Computed properties of LiAl2S3I (Cm)

This crystal was modelled from AgAl2S3I (Cm; itself a constructed crystal) by replacing Ag by Li.

Our DFT code relaxed the cell in r2SCAN, with our DFT code's soft PAW datasets, plane waves to 500 eV, Gaussian smearing of 0.02 eV. That geometry also served for the hybrid HSE06 (our DFT code). A copy was also relaxed with PBEsol (our DFT code).

Computing times, on virtual CPUs of a shared Intel Xeon server
Method | k-points | One run
r2SCAN (our DFT code) | 7×7×4 | 3.5 min on 4 CPUs
PBEsol (our DFT code) | 7×7×4 | 2.3 min on 1 CPU
r2SCAN+D3(BJ)-ATM+SOC (our DFT code) | 7×7×4 | 7.2 min on 1 CPU
mTASK (VASP) | 7×7×4 | not given
RS-DDH (VASP) | 4×4×2 | not given
HSE06 (our DFT code) | 4×4×2 | 2 min on 1 CPU
One run is the wall time to compute the 7-atom cell from scratch, at fixed geometry with those k-points, plus any analysis of its bands, orbitals and charges, which differs between methods. One run of RS-DDH (VASP) leaves out the run for its permittivity.

Spin-orbit coupling is left out of the properties listed below, though the crystal holds I. The formation energy's elemental references include the I2 molecule and the S8 molecule.

Property | Method and value
Band gap (eV) | r2SCAN gives 2.65, HSE06 gives 3.16, PBEsol gives 2.08
Formation energy (eV/atom) | r2SCAN gives −1.311, PBEsol gives −1.133
Volume per atom (Å³) | r2SCAN gives 23.81, PBEsol gives 23.25
Mean static permittivity | r2SCAN gives 6.4, PBEsol gives 6.9
Bulk modulus (GPa) | PBEsol gives 31
Harmonic-mean electron mass (m_e) | r2SCAN gives 0.509, PBEsol gives 0.497

In r2SCAN the gap is direct; the valence edge is mainly I p. mTASK in the program VASP disagrees on the band gap, giving 4.03 eV. The cohesive energies that follow leave out zero-point motion and spin-orbit coupling. Auxiliary-field quantum Monte Carlo (AFQMC, in our DFT code with VASP) gives a cohesive energy of 4.06 ± 0.05 eV/atom at the r2SCAN geometry, while PBEsol gives 4.08, r2SCAN gives 3.96, Hartree-Fock gives 2.74 and the RPA on Hartree-Fock's orbitals gives 3.76.

At 0 K, r2SCAN finds no imaginary vibration at the zone centre.

The crystal is monoclinic (Cm). Its primitive cell in POSCAR format:
LiAl2S3I
1.0
6.337 -1.8684 0.0567
6.337 1.8684 0.0567
-1.075 0 7.0294
Al S Li I
2 3 1 1
Direct
0.735 0.735 0.2915
0.4871 0.4871 0.515
0.5566 0.5566 0.2374
0.301 0.301 0.4573
0.0336 0.0336 0.6812
0.0062 0.0062 0.0177
0.7865 0.7865 0.9603